Relaxed structures from a DFT study of these cases:
- an O vacancy with 2 Al in place of 2 Hf beside it near the interface of amorphous HfO2 on amorphous In2O3
- an O vacancy near the interface of amorphous HfO2 on amorphous In2O3

They can include metastable forms and reference structures, such as a clean host or a free molecule. Learned potentials proposed many of the starting structures, and made any amorphous part.

A periodic cell (Al2Hf38In52O157, charge +3, net moment 1 μB), relaxed in r2SCAN:
249
Lattice="11 0 0 0 11 0 0 0 26.2338" pbc="T T T"
O 10.865 9.465 0.018
Hf 7.7 8.122 0.204
Hf 5.578 5.458 0.317
O 9.506 7.15 0.287
O 5.831 9.468 0.254
O 10.961 4.523 0.432
In 1.828 5.591 0.477
In 9.783 0.195 0.611
O 1.061 0.773 0.552
O 3.872 6.407 0.559
O 7.718 0.86 0.712
O 2.694 3.62 0.974
O 2.706 9.55 1.196
In 0.738 2.792 1.27
In 5.747 0.331 1.39
In 4.363 8.272 1.381
O 3.785 1.228 1.591
O 6.463 7.183 1.625
O 8.63 9.351 1.672
O 9.884 1.943 1.877
In 10.646 8.362 1.902
In 7.929 2.891 2.022
O 5.597 4.585 2.099
O 1.457 7.174 2.067
In 2.127 0.149 2.466
O 6.124 2.002 2.634
In 4.207 3.042 2.679
O 8.27 4.784 2.924
O 1.075 5.044 2.855
O 0.204 10.199 3.063
O 1.373 2.033 3.218
O 5.626 10.183 3.254
In 6.518 5.942 3.431
O 4.266 7.542 3.392
In 7.487 9.208 3.368
In 10.128 5.389 3.558
In 2.465 6.477 3.837
O 10.061 7.509 3.761
In 10.294 1.48 3.911
O 8.269 2.092 4.109
O 3.528 4.508 4.139
O 7.187 7.573 4.495
O 2.665 10.607 4.519
In 6.36 0.984 4.576
O 4.366 2.008 4.647
In 1.622 3.64 4.616
O 10.504 3.505 4.689
In 4.244 9.098 4.849
O 7.91 10.488 4.949
In 0.774 9.609 5.033
O 2.246 8.089 5.273
O 6.437 5.013 5.407
In 8.293 3.621 5.555
O 9.244 5.513 5.615
O 1.364 5.603 5.567
O 10.707 0.52 5.695
In 8.965 7.542 5.678
In 4.821 3.719 5.809
In 3.222 0.893 6.152
O 5.11 10.697 6.192
O 6.717 2.383 6.252
O 1.852 2.618 6.435
O 10.36 8.935 6.484
O 4.608 7.928 6.639
In 8.982 10.584 6.69
In 10.812 4.964 6.911
In 2.651 6.775 6.999
In 6.019 6.356 7.137
O 4.179 5.212 7.203
O 7.559 7.933 7.181
O 9.687 3.173 7.437
In 0.344 1.63 7.522
O 4.233 2.344 7.463
O 1.896 10.949 7.633
In 6.029 1.385 7.922
In 5.703 9.351 7.892
O 1.542 5.08 8.158
O 9.966 6.404 8.232
O 7.43 10.761 8.185
O 10.136 0.155 8.404
In 2.928 3.625 8.456
O 1.652 7.745 8.534
O 7.311 5.166 8.593
In 0.433 9.392 8.567
In 8.22 7.234 9.091
O 5.937 7.67 9.128
O 4.721 10.981 9.052
O 1.487 2.204 9.36
In 8.819 3.622 9.374
In 2.686 0.421 9.643
O 6.666 2.374 9.647
In 0.556 6.206 9.598
O 9.626 8.86 9.703
In 8.716 10.86 10.026
O 4.068 4.187 10.068
In 6.077 4.434 10.136
O 10.526 4.461 10.191
O 1.406 10.003 10.44
O 9.4 1.874 10.641
In 5.566 0.848 10.905
O 6.499 9.943 11.055
In 0.402 2.838 11.161
O 7.923 7.351 11.202
In 5.622 7.999 11.206
O 7.859 4.261 11.331
O 3.533 7.432 11.297
O 3.61 1.295 11.35
O 0.547 7.061 11.475
O 5.727 5.902 11.648
In 3.644 5.406 11.721
In 9.726 8.263 11.809
O 1.827 4.406 11.893
In 1.978 8.643 11.907
O 8.991 10.289 12.06
O 6.764 1.228 12.502
In 8.347 2.579 12.451
In 7.672 5.878 12.7
O 1.035 1.64 12.883
In 3.022 2.466 13.017
O 10.311 3.695 12.997
In 0.289 5.517 12.997
O 4.413 4.003 13.203
In 7.085 10.243 13.202
O 0.196 8.996 13.271
O 9.52 6.773 13.409
O 5.666 8.644 13.368
O 3.132 9.164 13.546
In 10.242 10.799 13.656
O 9.298 1.58 14.068
O 7.268 3.387 14.216
O 6.587 5.921 14.471
O 3.685 1.163 14.592
Hf 0.176 2.643 14.649
O 1.748 4.001 14.554
O 8.803 9.356 14.645
In 2.241 10.581 14.707
Hf 5.521 4.197 14.841
Al 4.348 8.464 14.751
O 0.8 6.359 14.884
O 6.925 0.318 15.143
O 0.485 0.556 15.226
Hf 10.45 7.917 15.17
O 6.034 8.372 15.512
Hf 7.988 2.143 15.676
O 9.689 3.564 15.726
Al 2.258 5.543 15.664
O 3.325 7.131 15.726
O 1.144 8.944 15.675
O 3.531 4.11 15.845
O 3.835 9.774 16.028
Hf 4.928 0.656 16.194
O 9.065 6.448 16.173
O 5.879 2.584 16.265
Hf 7.029 6.78 16.336
Hf 8.089 10.03 16.503
O 9.199 0.738 16.63
O 0.923 2.471 16.637
O 5.666 5.272 16.678
O 9.883 8.987 16.938
Hf 2.354 8.508 17.175
Hf 9.342 4.736 17.293
O 1.825 5.126 17.362
Hf 0.143 0.807 17.455
O 8.025 3.189 17.523
O 7.325 8.393 17.514
O 6.284 10.836 17.496
O 3.607 1.16 17.589
Hf 2.537 3.165 17.685
O 1.413 10.303 17.939
O 0.811 7.462 18.041
Hf 6.255 3.969 18.055
O 7.587 5.627 18.224
O 4.385 3.448 18.518
O 10.626 4.483 18.743
O 8.539 10.188 18.808
Hf 10.2 8.614 18.944
O 10.052 1.568 19.033
O 1.491 1.664 18.961
O 3.243 8.988 19.029
Hf 6.552 9.666 19.093
Hf 2.925 0.104 19.347
Hf 1.26 5.839 19.303
O 5.833 7.852 19.445
O 2.115 3.89 19.612
O 3.196 6.22 19.624
O 9.023 7.287 19.807
O 4.939 10.681 19.915
Hf 0.203 2.949 20.125
O 6.124 4.46 20.092
Hf 7.135 6.417 20.215
O 10.56 10.002 20.344
Hf 8.934 0.55 20.41
Hf 4.093 3.67 20.515
O 0.465 7.521 20.538
Hf 4.025 7.694 20.498
O 7.201 1.789 20.566
O 3.683 1.698 20.744
O 7.189 10.232 21.03
O 0.284 4.945 21.148
O 8.452 5.136 21.243
O 2.005 10.704 21.186
O 9.572 2.479 21.332
Hf 5.623 0.77 21.513
O 5.458 6.636 21.516
Hf 7.467 3.481 21.811
Hf 9.899 6.546 21.819
Hf 0.879 9.12 21.793
O 1.098 2.48 21.956
O 3.192 4.684 21.984
O 7.813 7.56 21.987
O 2.776 8.067 22.044
O 5.378 2.845 22.136
O 9.273 0.132 22.373
O 10.014 8.525 22.645
O 4.263 10.934 22.731
Hf 2.479 1.062 22.794
Hf 8.034 9.549 22.877
Hf 1.312 4.447 22.978
O 0.68 6.482 23.14
O 6.476 4.771 23.183
Hf 10.231 1.77 23.262
Hf 6.461 6.791 23.365
O 6.784 0.301 23.514
O 8.216 2.775 23.504
Hf 4.456 4.36 23.602
O 6.148 8.82 23.618
O 0.803 0.546 23.718
O 3.02 2.782 23.811
O 9.261 6.253 23.889
O 1.165 9.006 23.865
O 10.777 3.636 23.995
O 4.551 6.4 23.98
Hf 2.626 7.285 24.008
O 2.474 5.197 24.501
Hf 5.025 10.293 24.522
Hf 10.463 7.851 24.691
O 8.574 8.995 24.797
O 3.116 0.382 24.876
O 9.378 1.125 25.014
O 3.536 8.87 24.956
Hf 7.434 1.749 25.077
In 9.393 4.697 25.3
O 6.889 6.542 25.405
O 4.976 3.862 25.504
O 5.481 1.11 25.571
O 1.266 7.311 25.616
Hf 1.799 10.031 25.597
In 3.57 2.201 25.857
O 7.822 3.584 26.169

A periodic cell (Al2Hf38In52O157, charge +3, net moment 1 μB), relaxed in r2SCAN:
249
Lattice="11 0 0 0 11 0 0 0 26.2338" pbc="T T T"
O 10.878 9.464 0.035
Hf 7.707 8.133 0.214
Hf 5.572 5.461 0.328
O 9.512 7.153 0.296
O 5.841 9.468 0.252
O 10.975 4.524 0.447
O 1.084 0.764 0.549
In 1.833 5.606 0.514
In 9.788 0.196 0.577
O 3.877 6.423 0.573
O 7.725 0.862 0.691
O 2.706 3.625 0.98
O 2.732 9.537 1.215
In 0.757 2.787 1.28
In 5.759 0.331 1.381
In 4.398 8.273 1.425
O 3.793 1.223 1.582
O 6.482 7.196 1.654
O 8.643 9.361 1.676
O 9.906 1.926 1.846
In 10.652 8.373 1.927
In 7.951 2.87 2.022
O 5.578 4.595 2.11
O 1.465 7.194 2.109
In 2.15 0.14 2.477
O 6.126 2.009 2.615
In 4.198 3.037 2.688
O 1.087 5.062 2.87
O 8.256 4.734 3.015
O 0.226 10.197 3.105
O 1.403 2.025 3.222
O 5.648 10.154 3.228
O 4.277 7.508 3.422
In 7.507 9.165 3.373
In 6.503 5.931 3.454
In 10.136 5.383 3.586
O 10.001 7.494 3.747
In 10.318 1.412 3.874
In 2.462 6.461 3.885
O 8.289 2.003 4.066
O 3.512 4.488 4.173
In 6.379 0.952 4.542
O 7.166 7.558 4.534
O 2.708 10.57 4.506
O 4.383 1.987 4.634
O 10.478 3.461 4.6
In 1.588 3.635 4.655
In 4.277 9.062 4.874
O 7.92 10.434 4.964
In 0.826 9.618 5.092
O 2.267 8.065 5.324
O 6.445 4.995 5.412
In 8.344 3.585 5.485
O 1.322 5.582 5.614
O 10.725 0.499 5.689
O 9.284 5.492 5.675
In 8.965 7.521 5.689
In 4.834 3.698 5.808
In 3.244 0.872 6.127
O 6.743 2.372 6.196
O 5.156 10.678 6.17
O 1.867 2.583 6.439
O 10.379 8.899 6.495
O 4.639 7.891 6.655
In 9.011 10.564 6.686
In 2.66 6.735 7.049
In 10.787 4.986 7.067
In 6.049 6.314 7.137
O 7.585 7.889 7.222
O 4.208 5.17 7.251
O 4.259 2.311 7.446
O 9.682 3.113 7.371
In 0.364 1.586 7.521
O 1.911 10.884 7.559
In 6.049 1.316 7.817
In 5.766 9.283 7.891
O 1.598 5.047 8.191
O 7.459 10.732 8.182
O 10.079 6.514 8.343
O 10.176 0.096 8.403
In 2.957 3.566 8.471
O 7.32 5.133 8.584
O 1.716 7.693 8.626
In 0.362 9.232 8.597
O 4.744 10.913 8.965
In 8.241 7.169 9.145
O 5.952 7.608 9.157
In 8.725 3.461 9.303
O 1.528 2.135 9.36
O 6.699 2.351 9.539
In 2.679 0.297 9.551
In 0.681 6.08 9.757
O 9.547 8.867 9.759
O 10.468 4.329 9.932
In 8.751 10.841 10.03
In 6.056 4.43 10.115
O 4.069 4.006 10.164
O 1.357 9.972 10.428
O 9.376 1.815 10.653
In 5.634 0.774 10.756
In 0.404 2.905 11.105
O 6.489 9.882 11.053
In 5.594 7.951 11.226
O 3.668 1.038 11.275
O 7.817 4.235 11.3
O 7.891 7.287 11.268
O 3.5 7.418 11.336
O 1.622 4.779 11.516
O 0.415 7.172 11.502
In 3.604 5.369 11.725
O 5.678 5.851 11.667
In 9.632 8.289 11.875
In 1.934 8.645 11.92
O 8.903 10.313 12.124
In 8.294 2.567 12.422
O 6.649 1.262 12.463
In 7.627 5.793 12.747
O 1.22 1.933 12.858
In 3.292 2.195 12.907
O 10.237 3.739 12.873
In 0.247 5.583 13.009
O 4.271 3.976 13.239
In 6.974 10.279 13.194
O 0.122 9.041 13.329
O 5.619 8.65 13.386
O 9.481 6.754 13.496
O 3.077 9.124 13.585
In 10.113 10.788 13.763
O 9.314 1.652 14.038
O 7.198 3.418 14.202
O 1.372 4.431 14.497
O 6.505 5.936 14.497
O 3.756 1.049 14.57
Hf 0.177 2.754 14.554
O 8.734 9.338 14.693
Al 4.338 8.463 14.776
In 2.219 10.542 14.753
Hf 5.402 4.215 14.921
O 0.915 6.631 14.932
O 6.94 0.354 15.136
O 0.506 0.601 15.145
Hf 10.329 7.962 15.212
O 6.03 8.408 15.534
Hf 7.985 2.208 15.651
O 9.668 3.614 15.698
Al 2.311 5.56 15.683
O 1.111 8.883 15.707
O 3.371 7.146 15.776
O 3.517 4.121 15.886
O 3.815 9.767 16.062
Hf 4.944 0.657 16.217
O 9.066 6.473 16.196
O 5.876 2.601 16.278
Hf 7.016 6.804 16.347
O 0.993 2.531 16.539
Hf 8.073 10.085 16.541
O 9.229 0.774 16.582
O 5.703 5.297 16.736
O 9.871 9.034 16.959
Hf 2.383 8.492 17.234
Hf 9.344 4.751 17.308
Hf 0.186 0.889 17.407
O 1.8 5.207 17.369
O 8.036 3.197 17.522
O 7.325 8.415 17.529
O 6.292 10.851 17.507
O 3.624 1.188 17.573
Hf 2.604 3.27 17.593
O 1.439 10.348 17.847
Hf 6.279 3.983 18.094
O 0.802 7.518 18.101
O 7.623 5.637 18.261
O 4.418 3.436 18.545
O 10.632 4.499 18.747
O 8.529 10.232 18.807
O 1.503 1.698 18.922
O 10.073 1.589 19.003
Hf 10.195 8.651 18.971
O 3.239 9.029 19.044
Hf 6.549 9.682 19.118
Hf 2.93 0.152 19.329
Hf 1.255 5.868 19.331
O 5.827 7.872 19.457
O 2.136 3.931 19.59
O 3.187 6.285 19.617
O 9.015 7.331 19.828
O 4.944 10.72 19.906
Hf 0.236 2.966 20.103
O 6.123 4.492 20.12
Hf 7.139 6.443 20.237
Hf 8.943 0.588 20.397
O 10.564 10.042 20.352
Hf 4.081 3.675 20.52
Hf 4.026 7.727 20.529
O 7.203 1.815 20.557
O 0.456 7.556 20.581
O 3.67 1.71 20.759
O 7.188 10.247 21.036
O 0.297 4.972 21.149
O 2.016 10.719 21.163
O 9.591 2.496 21.309
O 8.462 5.159 21.251
Hf 5.634 0.786 21.524
O 5.457 6.675 21.536
Hf 7.465 3.507 21.809
Hf 9.904 6.571 21.84
Hf 0.88 9.164 21.823
O 1.116 2.512 21.943
O 3.198 4.713 21.987
O 7.819 7.576 22.006
O 5.379 2.852 22.142
O 2.768 8.09 22.066
O 9.257 0.16 22.36
O 10.015 8.553 22.669
O 4.268 10.935 22.724
Hf 2.488 1.075 22.777
Hf 8.042 9.57 22.886
Hf 1.316 4.461 22.983
Hf 10.235 1.788 23.238
O 6.474 4.789 23.179
O 0.672 6.489 23.168
Hf 6.468 6.806 23.388
O 6.784 0.32 23.507
O 8.218 2.791 23.493
O 0.79 0.532 23.635
Hf 4.456 4.374 23.608
O 6.157 8.836 23.624
O 3.022 2.791 23.812
O 9.254 6.268 23.903
O 1.17 9.007 23.893
O 10.781 3.644 23.996
O 4.557 6.41 23.998
Hf 2.628 7.289 24.026
O 2.481 5.204 24.509
Hf 5.024 10.298 24.522
Hf 10.47 7.859 24.711
O 8.58 9.015 24.812
O 3.102 0.384 24.864
O 9.382 1.136 24.99
O 3.549 8.875 24.961
Hf 7.436 1.765 25.069
In 9.412 4.708 25.313
O 6.887 6.552 25.425
O 4.984 3.867 25.506
O 5.48 1.115 25.563
O 1.278 7.318 25.641
Hf 1.824 10.016 25.629
In 3.571 2.201 25.856
O 7.838 3.591 26.176

A periodic cell (Al2Hf38In52O157, charge +3, net moment 1 μB), relaxed in r2SCAN:
249
Lattice="11 0 0 0 11 0 0 0 26.2338" pbc="T T T"
O 10.877 9.461 0.015
Hf 7.719 8.115 0.206
Hf 5.598 5.445 0.338
O 9.52 7.146 0.293
O 5.835 9.458 0.253
O 10.987 4.531 0.436
In 1.848 5.608 0.478
In 9.795 0.192 0.597
O 1.075 0.769 0.551
O 3.898 6.406 0.557
O 7.726 0.863 0.708
O 2.713 3.629 0.976
O 2.716 9.544 1.176
In 0.761 2.794 1.268
In 5.76 0.325 1.389
In 4.372 8.27 1.388
O 3.799 1.226 1.583
O 6.501 7.173 1.643
O 8.645 9.362 1.661
O 9.905 1.945 1.845
In 10.663 8.369 1.905
In 7.945 2.873 2.031
O 5.594 4.587 2.122
O 1.472 7.186 2.081
In 2.144 0.141 2.449
O 6.127 2.005 2.624
In 4.201 3.038 2.689
O 1.079 5.069 2.867
O 8.256 4.734 3.031
O 0.222 10.202 3.079
O 1.404 2.037 3.213
O 5.661 10.166 3.242
O 4.276 7.526 3.395
In 7.521 9.176 3.363
In 6.505 5.941 3.459
In 10.134 5.408 3.584
O 9.995 7.519 3.738
In 10.326 1.446 3.871
In 2.466 6.477 3.865
O 8.292 2.013 4.078
O 3.519 4.504 4.159
O 7.159 7.577 4.53
O 2.712 10.589 4.487
In 6.385 0.959 4.556
O 4.394 2.002 4.639
O 10.481 3.487 4.617
In 1.594 3.658 4.635
In 4.28 9.079 4.853
O 7.919 10.434 4.972
In 0.823 9.638 5.062
O 2.262 8.086 5.301
O 6.446 5.01 5.425
In 8.336 3.609 5.481
O 1.325 5.609 5.596
O 10.733 0.521 5.675
O 9.271 5.524 5.661
In 8.95 7.552 5.693
In 4.833 3.711 5.807
In 3.254 0.889 6.118
O 6.753 2.38 6.213
O 5.161 10.692 6.175
O 1.892 2.615 6.414
O 10.375 8.931 6.483
O 4.63 7.911 6.64
In 9.007 10.606 6.684
In 10.786 5.021 7.032
In 2.653 6.762 7.031
O 4.187 5.193 7.217
In 6.027 6.332 7.155
O 7.562 7.917 7.227
O 9.686 3.158 7.381
In 0.38 1.638 7.491
O 4.265 2.329 7.463
O 1.931 10.928 7.547
In 6.064 1.359 7.861
In 5.76 9.312 7.874
O 1.575 5.069 8.179
O 7.475 10.766 8.226
O 10.054 6.527 8.327
O 10.196 0.147 8.366
In 2.967 3.613 8.465
In 0.375 9.27 8.538
O 7.31 5.179 8.617
O 1.717 7.718 8.616
O 4.767 10.928 8.997
In 8.224 7.214 9.148
O 5.908 7.651 9.166
O 1.51 2.199 9.325
In 8.737 3.526 9.309
In 2.69 0.38 9.543
O 6.718 2.4 9.576
In 0.661 6.107 9.737
O 9.557 8.903 9.733
O 10.454 4.383 10.012
In 8.861 10.909 10.019
O 4.071 4.21 10.099
In 6.068 4.474 10.171
O 1.311 10.06 10.332
O 9.412 1.871 10.659
In 5.63 0.786 10.793
O 3.699 1.379 11.119
In 0.433 2.925 11.115
In 5.45 7.955 11.229
O 7.829 4.277 11.347
O 7.853 7.33 11.259
O 6.286 9.842 11.254
O 3.408 7.393 11.41
O 0.388 7.194 11.47
O 1.623 4.778 11.573
O 5.665 5.904 11.749
In 3.592 5.357 11.793
In 1.866 8.707 11.802
In 9.599 8.307 11.859
O 8.857 10.325 12.095
In 8.313 2.581 12.422
O 6.669 1.276 12.476
O 1.215 1.857 12.815
In 7.649 5.855 12.768
In 3.276 2.185 12.947
O 10.323 3.744 12.95
O 3.131 9.907 12.929
In 0.258 5.601 13.025
O 4.351 3.945 13.243
In 6.882 10.278 13.246
O 0.12 9.032 13.309
O 9.484 6.788 13.472
O 5.145 8.804 13.557
In 10.067 10.762 13.768
O 9.307 1.641 14.018
O 7.25 3.453 14.203
O 1.691 4.168 14.535
Hf 0.252 2.677 14.56
O 6.57 6.001 14.558
O 8.677 9.307 14.646
O 3.719 1.15 14.681
In 2.272 10.529 14.683
Hf 5.505 4.247 14.88
O 0.838 6.458 14.885
O 0.502 0.572 15.111
O 6.888 0.341 15.15
Hf 10.471 7.952 15.168
Al 4.598 8.352 15.211
Hf 8.011 2.185 15.645
O 1.24 8.93 15.601
O 9.734 3.566 15.694
Al 2.246 5.564 15.684
O 3.379 7.13 15.842
O 3.526 4.148 15.852
O 6.205 8.412 15.908
O 3.829 9.765 16.038
Hf 4.946 0.669 16.243
O 9.169 6.468 16.24
O 5.896 2.603 16.275
O 9.175 0.743 16.543
Hf 7.134 6.787 16.494
Hf 8.049 10.011 16.515
O 0.977 2.439 16.571
O 5.716 5.277 16.736
O 10.019 9.24 16.841
Hf 2.271 8.52 17.249
Hf 9.407 4.701 17.286
Hf 0.135 0.79 17.387
O 1.774 5.141 17.364
O 8.06 3.179 17.497
O 6.247 10.706 17.505
O 3.67 1.186 17.649
Hf 2.531 3.184 17.687
O 7.834 8.318 17.773
O 1.502 10.373 17.843
O 0.691 7.497 18.036
Hf 6.285 3.947 18.077
O 7.652 5.577 18.271
O 4.386 3.488 18.512
O 10.642 4.444 18.763
Hf 9.953 8.597 18.823
O 8.505 10.339 18.781
O 1.502 1.678 18.927
O 10.083 1.554 19.004
O 3.204 9.012 19.046
Hf 6.583 9.628 19.14
Hf 1.226 5.85 19.332
O 5.84 7.791 19.321
Hf 2.935 0.118 19.351
O 2.126 3.901 19.622
O 3.155 6.273 19.58
O 9.045 7.198 19.905
O 4.947 10.609 19.957
Hf 0.228 2.925 20.127
O 6.124 4.441 20.114
Hf 7.141 6.39 20.243
O 10.509 9.909 20.24
Hf 8.956 0.568 20.403
Hf 4.098 3.642 20.517
Hf 4.029 7.709 20.469
O 7.201 1.772 20.564
O 0.484 7.445 20.571
O 3.705 1.674 20.728
O 7.22 10.206 21.04
O 0.287 4.904 21.165
O 1.95 10.722 21.174
O 9.586 2.456 21.325
O 8.447 5.1 21.27
Hf 5.64 0.741 21.538
O 5.467 6.689 21.493
Hf 0.85 9.088 21.725
Hf 7.456 3.462 21.824
Hf 9.91 6.506 21.826
O 1.11 2.452 21.964
O 3.208 4.679 21.974
O 7.81 7.544 22.011
O 2.778 8.071 22.011
O 5.378 2.816 22.154
O 9.329 0.099 22.358
O 10.02 8.497 22.632
O 4.255 10.915 22.731
Hf 2.474 1.037 22.812
Hf 8.065 9.531 22.879
Hf 1.328 4.423 22.992
O 6.458 4.778 23.163
O 0.694 6.453 23.158
Hf 10.24 1.755 23.268
Hf 6.449 6.798 23.378
O 6.79 0.31 23.488
O 8.231 2.78 23.513
Hf 4.453 4.358 23.607
O 6.169 8.827 23.628
O 0.816 0.56 23.785
O 3.014 2.778 23.81
O 1.162 9.006 23.825
O 9.274 6.241 23.908
O 4.539 6.407 23.946
O 10.791 3.616 24.006
Hf 2.622 7.287 23.975
O 2.493 5.193 24.504
Hf 5.03 10.284 24.526
Hf 10.479 7.84 24.685
O 8.595 8.988 24.797
O 3.134 0.38 24.882
O 3.536 8.871 24.925
O 9.366 1.101 25
Hf 7.434 1.754 25.081
In 9.416 4.688 25.308
O 6.883 6.543 25.409
O 4.994 3.86 25.506
O 5.493 1.103 25.565
O 1.288 7.328 25.61
Hf 1.799 10.025 25.57
In 3.58 2.2 25.86
O 7.834 3.589 26.183

A periodic cell (Al2Hf38In52O157, charge +4), relaxed in r2SCAN:
249
Lattice="11 0 0 0 11 0 0 0 26.2338" pbc="T T T"
O 10.882 9.479 0.017
Hf 7.717 8.133 0.208
Hf 5.662 5.417 0.328
O 9.523 7.134 0.256
O 5.846 9.453 0.264
O 0.005 4.551 0.441
In 1.869 5.628 0.467
O 3.949 6.378 0.519
In 9.811 0.221 0.593
O 1.088 0.792 0.569
O 7.732 0.891 0.719
O 2.731 3.643 0.991
O 2.754 9.576 1.169
In 4.36 8.241 1.348
In 5.763 0.317 1.397
In 0.78 2.849 1.364
O 3.808 1.234 1.594
O 6.553 7.136 1.632
O 8.679 9.351 1.658
O 9.926 1.953 1.872
In 10.724 8.328 1.884
In 7.953 2.847 2.035
O 5.62 4.559 2.116
O 1.478 7.121 2.054
In 2.163 0.13 2.466
O 6.14 1.982 2.654
In 4.225 3.028 2.701
O 1.039 4.816 2.928
O 8.255 4.664 3.13
O 0.247 10.165 3.088
O 1.412 1.965 3.267
O 4.301 7.463 3.348
O 5.685 10.147 3.256
In 7.55 9.159 3.352
In 6.483 5.935 3.453
In 10.153 5.357 3.602
O 10.024 7.468 3.717
In 2.442 6.414 3.788
In 10.336 1.378 3.889
O 8.308 1.944 4.079
O 3.533 4.479 4.17
O 7.171 7.559 4.517
O 2.748 10.538 4.503
In 6.404 0.918 4.569
O 4.402 1.971 4.653
O 10.477 3.409 4.708
In 1.613 3.595 4.66
In 4.303 9.019 4.8
O 7.955 10.38 4.993
In 0.857 9.571 5.05
O 2.294 8.017 5.255
In 8.326 3.6 5.424
O 6.444 4.992 5.413
O 1.336 5.565 5.588
In 8.982 7.531 5.642
O 10.781 0.461 5.695
O 9.288 5.499 5.684
In 4.851 3.675 5.817
In 3.291 0.839 6.127
O 6.771 2.371 6.208
O 5.208 10.671 6.172
O 1.936 2.575 6.446
O 10.432 8.86 6.493
O 4.67 7.876 6.588
In 9.069 10.532 6.691
In 10.812 4.959 7.021
In 2.681 6.705 6.981
In 6.066 6.31 7.113
O 4.218 5.156 7.242
O 7.626 7.903 7.199
O 9.729 3.107 7.415
In 0.409 1.607 7.494
O 4.3 2.275 7.478
O 1.986 10.876 7.585
In 5.817 9.299 7.783
In 6.115 1.331 7.862
O 1.592 5.016 8.179
O 7.541 10.74 8.237
O 10.281 0.09 8.371
O 10.101 6.439 8.371
In 2.984 3.561 8.451
O 7.324 5.162 8.591
O 1.757 7.656 8.584
In 0.469 9.244 8.564
O 4.842 10.886 9.01
In 8.272 7.185 9.112
O 5.953 7.642 9.07
In 8.748 3.504 9.294
O 1.54 2.148 9.35
In 2.736 0.33 9.556
O 6.764 2.365 9.569
O 9.622 8.867 9.716
In 0.745 6.078 9.759
O 10.454 4.394 10.007
In 8.951 10.912 9.989
O 4.08 4.056 10.133
In 6.072 4.403 10.116
O 1.425 9.97 10.415
O 9.462 1.866 10.654
In 5.644 0.709 10.812
In 0.432 2.903 11.098
In 5.505 7.853 11.074
O 3.692 1.163 11.239
O 7.841 7.341 11.21
O 7.832 4.281 11.305
O 3.454 7.36 11.353
O 1.621 4.749 11.531
O 0.431 7.158 11.502
O 5.978 9.763 11.547
In 3.596 5.319 11.749
O 5.667 5.844 11.675
In 9.635 8.272 11.828
In 1.928 8.642 11.928
O 8.865 10.286 12.034
O 6.771 1.238 12.402
In 8.328 2.62 12.417
In 7.615 5.849 12.732
O 1.177 1.841 12.831
In 3.232 2.201 12.933
O 10.263 3.74 12.883
In 0.252 5.579 13.044
O 4.284 3.945 13.24
O 0.125 9.056 13.302
In 7.017 10.302 13.277
O 9.447 6.788 13.443
O 3.087 9.117 13.59
In 10.11 10.802 13.692
O 9.286 1.64 14.022
O 5.726 8.602 13.996
O 7.187 3.425 14.199
O 1.478 4.289 14.457
O 6.491 5.961 14.498
O 3.731 1.037 14.575
Hf 0.184 2.72 14.564
O 8.708 9.392 14.647
In 2.185 10.56 14.746
Hf 5.404 4.226 14.915
O 0.805 6.548 14.901
Al 4.132 8.445 14.904
O 6.905 0.372 15.149
O 0.465 0.609 15.135
Hf 10.38 7.963 15.184
O 6.072 8.479 15.461
Hf 7.971 2.209 15.644
O 9.677 3.598 15.687
Al 2.203 5.545 15.669
O 1.09 8.985 15.731
O 3.274 7.139 15.827
O 3.495 4.148 15.883
O 3.766 9.77 16.115
Hf 4.912 0.673 16.243
O 9.051 6.457 16.168
O 5.849 2.608 16.274
Hf 7.045 6.783 16.36
O 0.979 2.51 16.546
Hf 8.06 10.087 16.537
O 9.201 0.782 16.589
O 5.679 5.303 16.729
O 9.822 9.002 16.932
Hf 9.348 4.744 17.29
Hf 2.28 8.534 17.289
Hf 0.141 0.898 17.426
O 1.721 5.167 17.356
O 8.021 3.209 17.5
O 7.241 8.424 17.479
O 6.274 10.876 17.511
O 3.579 1.186 17.588
Hf 2.558 3.262 17.631
O 1.341 10.346 17.949
Hf 6.261 3.984 18.086
O 0.732 7.493 18.069
O 7.611 5.644 18.23
O 4.392 3.448 18.535
O 10.595 4.493 18.765
O 8.512 10.225 18.792
O 1.477 1.726 18.932
O 10.043 1.601 19.015
Hf 10.157 8.666 18.96
O 3.191 9.064 19.073
Hf 6.526 9.698 19.117
Hf 1.216 5.866 19.329
Hf 2.899 0.174 19.371
O 5.807 7.888 19.441
O 2.116 3.945 19.603
O 3.146 6.317 19.557
O 8.977 7.349 19.803
O 4.927 10.731 19.914
Hf 0.205 2.977 20.128
O 6.111 4.497 20.101
Hf 7.12 6.452 20.225
Hf 8.925 0.593 20.413
O 10.524 10.046 20.359
Hf 4.075 3.684 20.521
Hf 4.005 7.727 20.502
O 7.186 1.828 20.559
O 0.425 7.556 20.551
O 3.652 1.724 20.762
O 7.185 10.265 21.032
O 0.276 4.978 21.155
O 8.445 5.17 21.232
O 1.967 10.758 21.192
O 9.565 2.506 21.324
Hf 5.621 0.801 21.531
O 5.441 6.678 21.504
Hf 7.456 3.518 21.812
Hf 9.88 6.577 21.836
Hf 0.859 9.161 21.796
O 1.09 2.519 21.963
O 3.183 4.729 21.972
O 7.802 7.588 21.992
O 2.753 8.11 22.031
O 5.365 2.87 22.136
O 9.259 0.176 22.379
O 10.002 8.562 22.649
O 4.251 10.954 22.729
Hf 2.469 1.096 22.81
Hf 8.035 9.584 22.887
Hf 1.306 4.475 22.988
O 0.682 6.52 23.143
O 6.46 4.813 23.163
Hf 10.219 1.816 23.269
Hf 6.442 6.831 23.367
O 6.772 0.346 23.509
O 8.197 2.811 23.506
Hf 4.444 4.399 23.6
O 6.151 8.861 23.613
O 0.789 0.596 23.739
O 3.005 2.824 23.813
O 9.269 6.283 23.881
O 4.531 6.444 23.937
O 1.163 9.053 23.858
O 10.759 3.684 24
Hf 2.624 7.324 23.991
O 2.479 5.231 24.502
Hf 5.024 10.322 24.521
Hf 10.469 7.887 24.685
O 8.582 9.027 24.802
O 3.119 0.42 24.868
O 3.539 8.901 24.944
O 9.361 1.165 25.015
Hf 7.424 1.797 25.087
In 9.418 4.768 25.345
O 6.892 6.568 25.387
O 5.008 3.86 25.479
O 5.489 1.114 25.589
O 1.279 7.346 25.605
Hf 1.808 10.067 25.599
In 3.575 2.225 25.867
O 7.815 3.654 26.205
